Relaxed point defects in Ca2Au9Zn3 (C2/c)

Each is one defect in a periodic cell, named by the atoms that it adds and removes. Nearby atoms may have rearranged, and its site needn't be the most stable one. Unless it was free, the lattice is the bulk crystal's, which may come from another functional.

One Zn vacancy (Au54Ca12Zn17), relaxed in r2SCAN:
83
Lattice="4.4762 0 -9.8539 -9.0822 0 -9.8052 -11.2554 11.7668 9.8782" pbc="T T T"
Au -7.951 3.288 -15.515
Zn -5.644 1.855 -14.687
Au -3.378 0.614 -14.123
Au -1.182 1.092 -12.307
Ca -3.435 3.255 -12.276
Au -7.956 5.005 -12.258
Au -6.455 2.395 -12.202
Au -10.227 4.589 -10.633
Au -3.343 0.608 -10.541
Au 1.018 0.622 -10.456
Au -7.866 0.788 -10.426
Au -5.764 4.43 -10.418
Au -12.548 8.464 -10.427
Zn -1.123 2.094 -9.843
Zn -7.856 5.99 -9.802
Zn -14.637 9.972 -9.785
Au -3.519 3.134 -9.209
Au -10.202 7.122 -9.172
Au -8.042 3.315 -9.093
Ca 1.109 0.647 -7.369
Ca -7.95 0.667 -7.358
Au -4.93 1.528 -7.433
Au -1.967 1.516 -7.393
Ca -5.697 4.548 -7.371
Ca -1.193 4.546 -7.398
Au -8.735 5.442 -7.356
Ca -12.45 8.509 -7.355
Au -10.203 2.83 -7.328
Au -11.683 5.445 -7.333
Ca -7.952 8.477 -7.337
Au -15.498 9.369 -7.341
Au -5.643 7.198 -5.671
Au -12.423 11.145 -5.678
Au -3.434 3.182 -5.569
Au -8.007 3.308 -5.512
Au -10.204 7.104 -5.509
Au -14.78 7.226 -5.504
Au -16.971 11.054 -5.493
Zn -1.152 1.961 -4.915
Zn -5.741 2.067 -4.948
Zn -3.341 5.752 -4.921
Zn -7.933 5.885 -4.883
Zn -12.523 6.007 -4.867
Zn -10.118 9.682 -4.889
Zn -14.708 9.804 -4.873
Au 1.131 0.741 -4.26
Au -1.082 4.538 -4.305
Au -5.669 4.635 -4.263
Au -7.86 8.463 -4.252
Au -12.437 8.585 -4.248
Au -3.434 0.634 -4.12
Au -10.218 4.544 -4.078
Ca -3.412 3.275 -2.46
Au -4.191 6.326 -2.477
Au -0.336 2.406 -2.437
Au -7.143 6.32 -2.415
Ca -14.689 7.212 -2.42
Ca -10.19 7.18 -2.402
Au -5.656 8.946 -2.429
Au -13.906 10.247 -2.401
Au -10.958 10.244 -2.423
Ca -16.943 11.141 -2.385
Au -7.876 8.486 -0.743
Au -5.661 4.651 -0.63
Au -12.438 8.567 -0.585
Zn -1.18 1.829 0.014
Zn -8.004 5.717 0.029
Zn -3.394 5.884 0
Zn -14.785 9.699 0.045
Zn -10.165 9.805 0.049
Au -3.321 3.3 0.627
Au -10.093 7.225 0.671
Au -7.897 11.038 0.679
Au -16.876 11.259 0.662
Au -5.682 7.203 0.792
Au -12.414 11.1 0.877
Au -7.903 6.743 2.478
Au -9.368 9.364 2.526
Au -14.685 10.684 2.502
Au -12.477 11.151 4.354
Zn -10.217 9.937 4.97
Au -7.916 8.491 5.72
Ca -12.365 11.143 7.446
